Relaxed surfaces of Sr3V2O8 (R-3c)

Miller indices refer to the conventional cell with roughly a = 5.6 Å, c = 40.2 Å. A slab's termination, or an adsorbate's site, needn't be the most stable one. Unless it was free, the lattice is the bulk crystal's, which may come from another functional.

A (1 0 -1 10) slab (64 O, 24 Sr and 16 V atoms), relaxed in r2SCAN with the first 40 atoms held:
104
Lattice="5.6206 0 0 0 21.0393 0 0 0 27.1042" pbc="T T F"
O 2.999 3.351 11.515
O 5.432 13.87 11.515
V 2.81 9.321 11.905
V 0 19.841 11.905
Sr 2.81 0.805 12.027
Sr 0 2.949 11.978
Sr 0 7.137 12.003
Sr 0 11.324 12.027
Sr 2.81 13.469 11.978
Sr 2.81 17.656 12.003
V 2.81 4.953 12.1
V 0 15.472 12.1
O 5.432 0.403 12.49
O 2.999 10.923 12.49
O 1.324 5.084 12.946
O 1.487 15.604 12.946
O 4.108 5.337 13.155
O 2.81 8.247 13.207
O 4.323 15.856 13.155
O 0 18.766 13.207
O 1.513 2.171 13.95
O 0 9.781 13.897
O 1.298 12.691 13.95
O 2.81 20.3 13.897
O 4.297 2.424 14.158
O 4.134 12.943 14.158
O 0.189 7.105 14.614
O 2.621 17.624 14.614
V 2.81 2.555 15.004
V 0 13.075 15.004
Sr 0 0.371 15.101
Sr 0 4.559 15.126
Sr 2.81 6.703 15.077
Sr 2.81 10.891 15.101
Sr 2.81 15.078 15.126
Sr 0 17.223 15.077
V 0 8.706 15.199
V 2.81 19.226 15.199
O 2.621 4.157 15.589
O 0.189 14.677 15.589
O 0.644 2.034 7.662
O 2.166 12.553 7.662
O 1.341 5.381 7.824
O 1.47 15.901 7.824
O 4.103 5.194 8.099
O 4.328 15.713 8.099
O 2.522 9.861 8.383
O 0.289 20.381 8.383
V 0.101 1.018 8.846
V 5.6 5.554 8.797
Sr 2.804 7.259 8.781
V 2.71 11.538 8.846
V 2.831 16.073 8.797
Sr 0.006 17.778 8.781
Sr 2.486 3.381 8.888
Sr 0.324 13.901 8.888
Sr 0.035 9.726 9.047
Sr 2.776 20.246 9.047
O 5.562 7.263 9.206
O 2.869 17.783 9.206
O 4.07 1.326 9.33
O 4.361 11.845 9.33
O 1.211 1.381 10.136
O 1.599 11.9 10.136
O 0.26 4.575 10.177
O 2.55 15.095 10.177
O 2.833 6.092 10.851
O 4.151 9.012 10.895
O 5.598 16.611 10.851
O 4.279 19.532 10.895
O 1.304 9.151 11.093
O 1.507 19.671 11.093
O 4.114 8.876 16.011
O 4.317 19.396 16.011
O 1.341 9.015 16.209
O 1.469 19.535 16.209
O 2.788 1.416 16.253
O 0.022 11.936 16.253
O 5.36 2.933 16.928
O 3.071 13.452 16.928
O 4.41 6.127 16.968
O 4.021 16.647 16.968
O 1.551 6.182 17.774
O 1.259 16.702 17.774
O 0.059 0.244 17.899
O 2.751 10.764 17.899
Sr 2.845 8.301 18.057
Sr 5.586 18.821 18.057
Sr 3.135 4.126 18.216
Sr 5.296 14.646 18.216
Sr 2.816 0.249 18.323
V 0.021 1.954 18.307
V 5.52 6.489 18.259
Sr 5.615 10.769 18.323
V 2.79 12.474 18.307
V 2.911 17.009 18.259
O 5.332 8.166 18.722
O 3.099 18.686 18.722
O 1.518 2.314 19.005
O 1.293 12.834 19.005
O 4.28 2.127 19.28
O 4.151 12.647 19.28
O 4.976 5.474 19.443
O 3.455 15.994 19.443

A (11-20) slab (64 O, 24 Sr and 16 V atoms), relaxed in r2SCAN:
104
Lattice="9.7352 0 0 3.2451 13.3935 0 0 0 26.8042" pbc="T T F"
O 8.918 1.556 7.928
O 7.307 5.14 7.928
O 5.679 8.28 7.925
O 4.056 11.81 7.925
O 5.761 3.037 8.978
O 10.465 3.66 8.978
O 2.501 9.722 8.995
O 7.235 10.369 8.995
V 9.948 2.024 9.131
V 6.277 4.672 9.131
V 6.717 8.73 9.129
V 3.018 11.36 9.129
Sr 6.922 0.981 9.268
O 1.713 1.18 9.32
O 4.777 5.516 9.32
Sr 9.304 5.716 9.268
Sr 3.699 7.682 9.256
O 8.212 7.881 9.293
O 11.258 12.209 9.293
Sr 6.037 12.408 9.256
Sr 3.245 3.348 9.563
Sr 9.735 10.045 9.575
O 4.069 1.217 10.608
O 9.036 1.683 10.59
O 7.19 5.014 10.59
O 2.421 5.48 10.608
O 10.511 7.908 10.645
O 5.82 8.371 10.595
O 3.915 11.719 10.595
O 8.959 12.182 10.645
O 3.296 8.057 11.911
O 6.439 12.034 11.911
Sr 1.589 0.745 11.953
O 6.536 1.353 11.973
V 4.877 1.812 11.976
O 1.781 3.186 12.033
O 4.709 3.511 12.033
V 1.613 4.885 11.976
O 9.689 5.343 11.973
Sr 4.901 5.952 11.953
Sr 8.072 7.443 11.952
V 11.372 8.508 11.977
O 8.27 9.883 12.038
O 11.2 10.207 12.038
V 8.098 11.583 11.977
Sr 11.399 12.648 11.952
Sr 8.113 3.348 12.322
Sr 4.868 10.045 12.314
O 4.095 1.208 13.375
O 9.025 1.208 13.399
O 2.395 5.489 13.375
O 7.201 5.488 13.399
O 5.718 7.905 13.43
O 10.647 7.905 13.405
O 4.017 12.186 13.43
O 8.823 12.185 13.405
Sr 3.245 3.348 14.49
Sr 9.735 10.045 14.483
V 9.749 1.811 14.827
O 6.648 3.186 14.767
O 9.578 3.511 14.767
V 6.476 4.886 14.827
O 8.159 8.05 14.831
V 6.5 8.508 14.829
O 3.404 9.883 14.772
O 6.332 10.207 14.772
V 3.236 11.582 14.829
O 11.312 12.04 14.831
Sr 6.449 0.746 14.852
O 1.673 1.36 14.893
O 4.817 5.337 14.893
Sr 9.776 5.951 14.852
Sr 3.212 7.442 14.852
Sr 6.523 12.649 14.852
O 8.889 1.211 16.159
O 4.198 1.674 16.21
O 2.293 5.023 16.21
O 7.337 5.486 16.159
O 5.692 7.914 16.196
O 10.658 8.379 16.214
O 8.812 11.711 16.214
O 4.043 12.177 16.196
Sr 8.113 3.348 17.229
Sr 4.868 10.045 17.241
Sr 2.076 0.985 17.548
O 6.59 1.184 17.511
O 9.636 5.512 17.511
Sr 4.414 5.712 17.548
Sr 8.544 7.677 17.536
O 3.336 7.877 17.485
O 6.4 12.213 17.485
Sr 10.926 12.413 17.536
V 5.095 2.033 17.675
V 1.395 4.664 17.675
V 11.571 8.721 17.673
V 7.9 11.369 17.673
O 0.878 3.025 17.809
O 5.612 3.672 17.809
O 7.383 9.734 17.826
O 12.087 10.356 17.826
O 4.056 1.584 18.879
O 2.434 5.113 18.879
O 10.541 8.253 18.876
O 8.93 11.837 18.876

A (0001) slab (32 O, 12 Sr and 8 V atoms), relaxed in r2SCAN:
52
Lattice="5.6206 0 0 0 9.7352 0 0 0 27.3903" pbc="T T F"
Sr 0.028 9.441 7.83
Sr 2.736 5.031 7.883
O 0.818 2.005 7.965
O 0.285 4.742 8.198
O 4.171 7.208 8.157
O 3.061 9.69 8.288
O 1.43 7.402 8.429
O 3.836 2.918 8.528
V 5.51 3.179 8.774
V 2.921 8.11 8.903
O 0.302 9.664 10.123
Sr 2.505 1.587 10.225
O 3.088 5.171 10.16
Sr 5.476 6.457 10.318
O 0.343 3.121 10.431
O 3.192 8.104 10.578
V 2.839 4.916 11.816
V 0.019 9.695 11.803
O 4.139 0.649 12.243
O 3.024 3.262 12.228
O 1.312 5.523 12.294
O 1.287 0.912 12.448
O 0.196 8.101 12.397
O 4.096 5.805 12.555
Sr 5.595 3.236 12.857
Sr 2.796 8.106 12.984
Sr 2.819 1.619 14.339
Sr 0.021 6.492 14.468
O 1.522 3.919 14.77
O 5.421 1.625 14.927
O 4.327 8.816 14.876
O 4.306 4.205 15.032
O 2.591 6.464 15.096
O 1.475 9.075 15.081
V 5.596 0.031 15.521
V 2.777 4.809 15.508
O 2.428 1.619 16.747
O 5.27 6.607 16.894
Sr 0.141 3.267 17.006
Sr 3.109 8.141 17.098
O 5.316 0.064 17.202
O 2.527 4.554 17.164
V 2.696 1.616 18.422
V 0.106 6.547 18.55
O 1.78 6.809 18.795
O 4.186 2.324 18.898
O 2.557 0.036 19.038
O 5.331 4.984 19.126
O 1.446 2.518 19.167
Sr 2.88 4.696 19.44
O 4.798 7.721 19.361
Sr 5.589 0.285 19.495

A (11-23) slab (64 O, 24 Sr and 16 V atoms), relaxed in r2SCAN with the first 42 atoms held:
104
Lattice="9.7352 0 0 -1.6225 13.6852 0 0 0 28.4019" pbc="T T F"
O 3.245 8.46 12.093
Sr 0 8.677 12.138
O 6.49 8.894 12.184
V 3.245 10.111 12.439
O 1.638 10.707 12.371
O 2.263 3.842 12.476
O 7.458 3.847 12.451
Sr 6.49 11.267 12.682
Sr 0 12.641 12.97
V 4.868 0.111 13.212
O 0.655 6.375 13.201
O 5.85 6.381 13.175
O 4.853 13.201 13.281
O 1.623 1.329 13.468
Sr 8.113 1.546 13.513
O 4.868 1.763 13.559
V 1.623 2.98 13.814
O -0.655 10.357 14.036
O 3.885 10.363 14.011
O 0.015 3.498 14.116
Sr 4.868 4.136 14.057
Sr 8.113 5.509 14.345
O 3.23 6.148 14.286
O 2.278 12.973 14.366
O 7.473 12.968 14.391
V 1.623 6.665 14.588
O 8.113 7.883 14.843
Sr 4.868 8.1 14.889
O 1.623 8.317 14.934
O 6.505 10.129 15.121
O 2.59 3.27 15.201
O 7.13 3.265 15.227
V 8.113 9.534 15.189
Sr 1.623 10.69 15.432
Sr 4.868 12.063 15.72
O 0.983 5.804 15.926
O 5.523 5.798 15.951
O -0.015 12.624 16.031
V 8.113 13.22 15.963
O 6.49 0.751 16.218
Sr 3.245 0.969 16.264
O 0 1.186 16.309
O 0.402 7.184 7.904
O -0.835 11.181 8.454
O 3.131 7.74 8.76
Sr 7.992 6.646 8.917
O 8.964 0.512 9.077
V 1.48 7.573 9.131
O 7.388 8.907 9.198
V 7.834 10.541 9.545
O 6.29 11.292 9.616
Sr 4.923 9.12 9.708
O 7.408 4.418 9.813
O 0.958 9.027 9.91
Sr 1.073 11.433 9.917
O 1.288 6.294 10.315
Sr 5.271 13.364 10.266
V 0.181 0.723 10.404
O 5.619 6.924 10.466
O 0.12 13.62 10.451
O 6.4 1.945 10.706
O 0.586 2.367 10.679
V 6.512 3.603 11.008
Sr 3.185 2.023 11.105
O -1.124 10.795 11.114
O 4.161 10.937 11.244
O 4.865 4.079 11.303
Sr -0.062 4.595 11.397
Sr 3.401 6.086 11.514
O 8.167 6.759 11.537
O 2.627 13.559 11.636
O 8.942 0.02 11.69
V 6.545 7.236 11.857
V 6.435 2.41 16.545
O 4.038 9.625 16.712
O -1.004 9.771 16.766
O 4.814 2.887 16.865
Sr -0.156 3.56 16.888
Sr 3.307 5.051 17.005
O 8.115 5.567 17.099
O 7.197 12.393 17.158
Sr 0.06 7.623 17.297
O 2.747 12.535 17.288
V 6.468 6.042 17.394
O 2.659 7.278 17.723
O 6.58 7.7 17.695
O 7.361 2.721 17.936
V 3.064 8.923 17.998
O 1.503 9.711 17.951
O 1.958 3.351 18.087
Sr 6.087 9.966 18.136
O 2.287 0.618 18.492
Sr 0.549 11.898 18.485
O 5.573 5.227 18.589
Sr 8.057 0.525 18.694
O 5.068 12.038 18.786
V 3.524 12.79 18.857
O 5.592 0.739 19.204
V 1.765 2.073 19.27
O 4.016 9.134 19.325
Sr 4.989 2.999 19.485
O 0.114 1.906 19.642
O 2.458 12.149 19.948
O 2.843 2.462 20.498

A (10-14) slab (48 O, 18 Sr and 12 V atoms), relaxed in r2SCAN:
78
Lattice="5.6206 0 0 0 14.8832 0 0 0 28.2001" pbc="T T F"
O 0.513 7.203 7.471
O 5.107 14.645 7.471
Sr 2.75 6.502 8.13
Sr 2.871 13.944 8.13
O 4.869 2.396 8.221
O 0.751 9.838 8.221
V 5.425 0.893 8.684
V 0.196 8.335 8.684
O 1.499 0.848 9.158
O 4.122 8.29 9.158
O 4.145 5.11 9.583
O 1.476 12.552 9.583
O 1.448 4.91 9.679
O 4.173 12.351 9.679
Sr 2.987 2.771 9.853
Sr 2.634 10.213 9.853
O 4.337 0.47 10.006
O 1.284 7.912 10.006
V 5.559 4.786 10.491
V 0.062 12.227 10.491
O 5.352 3.245 11.186
O 0.269 10.687 11.186
Sr 2.777 6.432 11.507
Sr 2.844 13.874 11.507
O 5.493 5.944 11.766
O 0.128 13.386 11.766
O 2.554 1.532 12.059
O 3.066 8.974 12.059
Sr 5.591 1.045 12.278
Sr 0.029 8.486 12.278
O 2.566 4.266 12.566
O 3.055 11.707 12.566
V 2.764 2.742 13.274
V 2.857 10.184 13.274
O 1.51 7.012 13.779
O 4.111 14.454 13.779
O 4.284 2.597 14.045
O 1.336 10.039 14.045
Sr 0.146 4.794 14.1
Sr 5.475 12.236 14.1
O 4.284 6.992 14.155
O 1.336 14.434 14.155
O 1.51 2.576 14.421
O 4.111 10.018 14.421
V 2.764 6.847 14.926
V 2.857 14.288 14.926
O 2.566 5.323 15.634
O 3.055 12.765 15.634
Sr 0.029 1.103 15.922
Sr 5.591 8.544 15.922
O 3.066 0.615 16.141
O 2.554 8.057 16.141
O 5.493 3.645 16.434
O 0.128 11.086 16.434
Sr 2.777 3.157 16.694
Sr 2.844 10.599 16.694
O 5.352 6.344 17.014
O 0.269 13.786 17.014
V 5.559 4.803 17.709
V 0.062 12.245 17.709
O 1.284 1.677 18.194
O 4.337 9.119 18.194
Sr 2.987 6.817 18.347
Sr 2.634 14.259 18.347
O 1.448 4.679 18.521
O 4.173 12.121 18.521
O 4.145 4.479 18.617
O 1.476 11.92 18.617
O 4.122 1.299 19.042
O 1.499 8.741 19.042
V 0.196 1.254 19.516
V 5.425 8.696 19.516
O 4.869 7.193 19.979
O 0.751 14.634 19.979
Sr 2.75 3.087 20.07
Sr 2.871 10.528 20.07
O 0.513 2.386 20.729
O 5.107 9.827 20.729

A (11-26) slab (64 O, 24 Sr and 16 V atoms), relaxed in r2SCAN with the first 52 atoms held:
104
Lattice="9.7352 0 0 3.2451 14.5251 0 0 0 27.4902" pbc="T T F"
Sr 8.113 5.735 11.425
Sr 9.735 12.997 11.425
O 3.23 6.372 11.488
O 2.59 3.374 11.842
O 4.853 13.489 11.837
O 7.13 3.364 11.866
V 1.623 6.824 11.882
V 3.245 14.086 11.882
O 3.885 10.563 12.016
O 9.08 10.553 12.04
O 6.49 0.708 12.364
Sr 3.245 0.913 12.449
O 8.113 7.971 12.364
Sr 4.868 8.175 12.449
O 9.735 1.117 12.535
O 11.358 8.38 12.535
O 7.473 13.05 12.883
O 12.013 13.06 12.859
V 6.49 2.264 13.016
O 10.718 5.724 13.033
V 8.113 9.526 13.016
O 5.523 5.714 13.057
O 6.505 10.124 13.062
O 4.883 2.715 13.411
Sr 9.735 3.353 13.474
Sr 11.358 10.616 13.474
Sr 3.245 4.647 14.017
Sr 4.868 11.91 14.017
O 8.098 5.285 14.079
O 7.458 2.286 14.433
O 9.72 12.401 14.428
O 2.263 2.276 14.457
V 6.49 5.736 14.474
V 8.113 12.999 14.474
O 4.213 9.466 14.631
O 8.753 9.476 14.607
O 3.245 6.883 14.955
Sr 9.735 7.088 15.041
O 4.868 14.146 14.955
Sr 11.358 14.35 15.041
O 4.868 0.03 15.127
O 6.49 7.292 15.127
O 7.145 11.972 15.45
O 12.34 11.962 15.474
V 1.623 1.176 15.608
O 5.85 4.637 15.624
O 10.39 4.626 15.648
V 3.245 8.439 15.608
O 11.373 9.037 15.654
O 9.75 1.628 16.002
Sr 4.868 2.266 16.065
Sr 6.49 9.528 16.065
O 3.807 0.549 8.007
O 5.312 7.698 8.025
Sr 3.241 6.829 8.996
O 8.024 7.957 9.041
Sr 4.997 14.073 9.049
O 6.479 0.379 9.203
V 6.358 7.781 9.334
V 4.781 0.485 9.364
O 2.551 4.408 9.364
O 4.224 11.633 9.499
O 2.788 9.09 9.738
O 1.325 1.824 9.772
Sr 9.912 9.129 10.149
Sr 8.296 1.847 10.172
O 6.016 6.275 10.214
O 7.4 13.557 10.172
O 12.387 14.158 10.299
O 4.457 1.821 10.403
V 1.635 3.396 10.383
O 10.469 6.827 10.437
O 5.875 9.073 10.373
V 3.167 10.634 10.406
O 11.326 11.256 10.614
O 9.761 3.906 10.8
Sr 4.734 4.22 10.955
Sr 6.254 11.445 10.969
Sr 8.246 3.78 16.535
Sr 9.971 11.08 16.521
O 3.219 4.094 16.69
O 4.899 11.27 16.876
O 2.512 1.173 17.054
V 1.61 4.604 17.107
O 8.524 6.179 17.087
V 3.323 11.891 17.084
O 10.35 13.453 17.117
O 3.838 8.368 17.192
O 6.964 1.725 17.276
Sr 4.684 6.153 17.319
O 8.825 8.969 17.318
Sr 6.313 13.396 17.341
O 1.92 6.176 17.718
O 3.702 13.435 17.752
O 12.002 10.892 17.991
O 10.429 3.592 18.127
V 8.199 7.515 18.126
V 6.622 0.219 18.156
O 6.501 7.621 18.287
O 4.956 0.044 18.45
Sr 11.228 8.453 18.442
Sr 9.739 1.171 18.494
O 7.668 0.302 19.465
O 9.173 7.451 19.484

A (11-29) slab (80 O, 30 Sr and 20 V atoms), relaxed in r2SCAN with the first 64 atoms held:
130
Lattice="9.7352 0 0 -1.6225 15.8262 0 0 0 29.4371" pbc="T T F"
V 8.113 8.244 12.012
O 2.263 0.856 12.246
O 7.458 0.87 12.224
Sr 3.245 3.267 12.199
O 6.505 8.826 12.155
O 0 13.981 12.302
O 8.098 3.886 12.366
O 2.278 11.756 12.435
Sr 6.49 14.169 12.42
O 7.473 11.742 12.457
O 3.245 14.356 12.538
Sr 1.623 9.244 12.641
V 6.49 4.267 12.829
V 0 15.409 13.201
Sr 4.868 10.431 13.389
O 3.245 5.319 13.491
Sr 0 5.507 13.609
O 4.213 7.92 13.595
O 8.753 7.934 13.573
O 6.49 5.695 13.728
O -1.607 15.789 13.664
Sr 4.868 0.582 13.83
O 0.655 2.979 13.806
O 5.85 2.993 13.784
O -0.015 10.849 13.875
V 8.113 11.431 14.018
V 3.245 6.747 14.39
O 1.638 7.329 14.533
Sr 8.113 1.77 14.578
O 0.967 15.199 14.602
O 5.508 15.185 14.624
O 3.23 2.389 14.744
O 4.868 12.484 14.68
O 2.605 10.245 14.835
O 7.145 10.259 14.813
Sr 1.623 12.671 14.799
O 8.113 12.859 14.917
Sr 6.49 7.747 15.019
V 1.623 2.77 15.207
V 4.868 13.912 15.579
Sr 0 8.934 15.767
O 8.113 3.822 15.87
Sr 4.868 4.01 15.988
O -0.655 6.423 15.973
O 3.885 6.437 15.951
O 3.26 14.292 16.042
O 1.623 4.198 16.106
O 0.983 1.496 16.162
O 5.523 1.482 16.184
Sr 8.113 14.911 16.209
O 4.853 9.352 16.253
V 3.245 9.934 16.396
V 8.113 5.25 16.768
O 6.505 5.832 16.911
Sr 3.245 0.273 16.956
O 0.64 13.688 17.002
O 5.835 13.702 16.98
O 8.098 0.892 17.122
O 0 10.987 17.059
O 7.473 8.748 17.213
O 2.278 8.761 17.191
Sr 6.49 11.174 17.177
O 3.245 11.362 17.295
Sr 1.623 6.25 17.398
O 7.076 14.577 7.938
O 3.131 8.325 8.842
O 4.519 10.857 8.859
Sr 5.045 13.379 8.856
O 0.539 5.78 9.012
O 0.035 14.241 9.105
Sr 0.601 8.207 9.302
V 8.063 14.327 9.267
V 3.346 9.807 9.595
O 1.707 10.326 9.832
O 7.491 12.742 9.824
O 7.444 2.252 9.919
O 4.561 15.475 9.95
Sr 8.024 4.618 10.057
O 3.144 5.058 10.135
O 2.626 13.21 10.13
V 1.542 5.477 10.37
Sr 1.867 15.475 10.375
Sr 6.458 10.671 10.496
O 7.706 15.446 10.509
V 6.518 1.115 10.787
Sr 0.158 12.092 10.811
O 8.124 6.863 11.021
O -0.731 9.437 11.087
O 0.822 4.165 11.213
O 3.972 9.433 11.165
O 4.916 1.591 11.252
O 1.553 6.985 11.268
O 5.683 4.623 11.353
Sr 4.492 6.849 11.385
O 4.914 12.391 11.427
Sr -0.13 1.828 11.609
V 3.28 12.906 11.67
V 6.492 1.303 17.607
V -0.088 12.449 17.922
O 3.328 2.663 17.975
Sr 5.142 7.66 18.116
O 8.751 4.862 18.284
O 8.017 12.806 18.274
Sr 0.466 2.618 18.426
O 6.566 2.784 18.406
O 4.251 5.335 18.354
O -1.006 15.776 18.359
O 0.047 7.892 18.476
O 5.923 0.005 18.571
V 8.197 8.44 18.793
Sr 3.006 13.424 18.967
V 3.423 3.977 19.112
O 5.345 9.902 19.067
Sr 6.503 14.794 19.136
O 1.815 4.535 19.298
Sr 1.396 9.924 19.268
O 0.712 12.219 19.404
O 7.162 7.302 19.535
O 1.383 15.182 19.503
Sr 6.471 4.8 19.628
O 5.416 12.638 19.616
O 8.506 9.883 19.669
V -0.229 15.62 19.907
V 4.936 11.077 20.263
O 1.217 1.356 20.462
O 4.38 3.748 20.461
O 3.231 11.118 20.461
O -1.278 14.467 20.718
Sr 7.983 12.049 20.775
O 5.924 10.911 21.598
